Relaxed surfaces of PdRhGa (Pnma)

Miller indices refer to the conventional cell with roughly a = 5.4 Å, b = 4.1 Å, c = 7.7 Å. A slab's termination, or an adsorbate's site, needn't be the most stable one. Unless it was free, the lattice is the bulk crystal's, which may come from another functional.

A (210) slab (16 Ga, 16 Pd and 16 Rh atoms), relaxed in RPBE:
48
Lattice="7.7328 0 0 0 10.0948 0 0 0 22.1428" pbc="T T F"
Pd 1.601 0.204 7.257
Ga 0.829 2.688 7.307
Pd 2.266 5.252 7.257
Ga 3.038 7.736 7.307
Rh 3.342 2.443 7.607
Rh 0.525 7.49 7.607
Pd 6.102 2.103 7.969
Ga 4.725 4.578 7.952
Rh 7.254 4.777 7.974
Pd 5.498 7.15 7.969
Ga 6.875 9.626 7.952
Rh 4.345 9.824 7.974
Pd 1.772 3.718 9.512
Pd 2.094 8.765 9.512
Rh 0.518 1.065 9.703
Ga 3.081 1.109 9.687
Rh 3.348 6.113 9.703
Ga 0.785 6.156 9.687
Rh 4.443 3.292 10.214
Ga 7.013 3.255 10.221
Ga 4.586 8.303 10.221
Rh 7.157 8.34 10.214
Pd 5.602 0.671 10.334
Pd 5.998 5.718 10.334
Pd 2.131 2.261 11.809
Pd 1.735 7.309 11.809
Rh 0.576 4.687 11.929
Ga 3.147 4.724 11.921
Rh 3.29 9.735 11.929
Ga 0.72 9.771 11.921
Rh 7.214 1.867 12.44
Rh 4.385 6.914 12.44
Ga 4.651 1.823 12.456
Ga 6.948 6.871 12.456
Pd 5.639 4.261 12.631
Pd 5.96 9.309 12.631
Pd 1.631 0.829 14.173
Rh 3.387 3.203 14.169
Ga 0.858 3.401 14.191
Pd 2.235 5.877 14.173
Rh 0.479 8.25 14.169
Ga 3.008 8.448 14.191
Rh 4.391 0.489 14.535
Rh 7.208 5.536 14.535
Ga 6.904 0.244 14.836
Ga 4.695 5.291 14.836
Pd 6.132 2.727 14.886
Pd 5.467 7.775 14.886

A (210) slab with C added as an adsorbate (1 C, 16 Ga, 16 Pd and 16 Rh atoms), relaxed in RPBE with the first 24 atoms held:
49
Lattice="7.7328 0 0 0 10.0948 0 0 0 22.1428" pbc="T T F"
Pd 1.601 0.204 6.007
Pd 2.266 5.252 6.007
Ga 0.829 2.688 6.057
Ga 3.038 7.736 6.057
Rh 3.342 2.443 6.357
Rh 0.525 7.49 6.357
Pd 6.102 2.103 6.719
Ga 4.725 4.578 6.702
Rh 7.254 4.777 6.724
Pd 5.498 7.15 6.719
Ga 6.875 9.626 6.702
Rh 4.345 9.824 6.724
Pd 1.772 3.718 8.262
Pd 2.094 8.765 8.262
Ga 3.081 1.109 8.437
Ga 0.785 6.156 8.437
Rh 0.518 1.065 8.453
Rh 3.348 6.113 8.453
Rh 4.443 3.292 8.964
Ga 7.013 3.255 8.971
Ga 4.586 8.303 8.971
Rh 7.157 8.34 8.964
Pd 5.602 0.671 9.084
Pd 5.998 5.718 9.084
Pd 2.134 2.269 10.56
Pd 1.719 7.348 10.606
Ga 0.743 9.827 10.586
Rh 0.573 4.697 10.706
Ga 3.138 4.742 10.661
Rh 3.312 9.734 10.68
Ga 4.659 1.805 11.198
Rh 7.214 1.869 11.214
Ga 6.957 6.848 11.196
Rh 4.396 6.915 11.275
Pd 5.622 4.249 11.367
Pd 6.009 9.273 11.402
Pd 1.67 0.764 12.891
Rh 3.403 3.148 12.924
Ga 0.901 3.348 12.937
Pd 2.215 5.825 12.923
Ga 3.078 8.449 12.935
Rh 0.513 8.216 13.07
Rh 4.43 0.481 13.3
Rh 7.17 5.489 13.386
Ga 6.937 0.344 13.533
Ga 4.621 5.279 13.533
Pd 6.13 2.771 13.656
Pd 5.546 7.761 13.81
C 7.441 7.086 14.28

A (210) slab with C added as an adsorbate (1 C, 16 Ga, 16 Pd and 16 Rh atoms), relaxed in RPBE with the first 24 atoms held:
49
Lattice="7.7328 0 0 0 10.0948 0 0 0 22.1428" pbc="T T F"
Pd 1.601 0.204 6.007
Pd 2.266 5.252 6.007
Ga 0.829 2.688 6.057
Ga 3.038 7.736 6.057
Rh 3.342 2.443 6.357
Rh 0.525 7.49 6.357
Pd 6.102 2.103 6.719
Ga 4.725 4.578 6.702
Rh 7.254 4.777 6.724
Pd 5.498 7.15 6.719
Ga 6.875 9.626 6.702
Rh 4.345 9.824 6.724
Pd 1.772 3.718 8.262
Pd 2.094 8.765 8.262
Ga 3.081 1.109 8.437
Ga 0.785 6.156 8.437
Rh 0.518 1.065 8.453
Rh 3.348 6.113 8.453
Rh 4.443 3.292 8.964
Ga 7.013 3.255 8.971
Ga 4.586 8.303 8.971
Rh 7.157 8.34 8.964
Pd 5.602 0.671 9.084
Pd 5.998 5.718 9.084
Pd 2.122 2.269 10.56
Pd 1.714 7.336 10.592
Ga 0.74 9.819 10.586
Rh 0.579 4.694 10.681
Ga 3.132 4.743 10.668
Rh 3.313 9.745 10.665
Ga 4.641 1.843 11.192
Rh 7.192 1.862 11.207
Ga 6.942 6.834 11.233
Rh 4.378 6.902 11.241
Pd 5.637 4.277 11.391
Pd 6.014 9.277 11.415
Pd 1.649 0.772 12.892
Rh 3.366 3.245 12.903
Ga 0.86 3.317 12.892
Ga 3.105 8.511 12.902
Pd 2.223 5.961 13.112
Rh 0.508 8.236 13.069
Rh 4.415 0.544 13.283
Rh 7.228 5.443 13.412
Ga 6.901 0.321 13.591
Ga 4.676 5.299 13.598
Pd 6.104 2.778 13.664
Pd 5.463 7.766 13.697
C 0.571 6.743 14.142
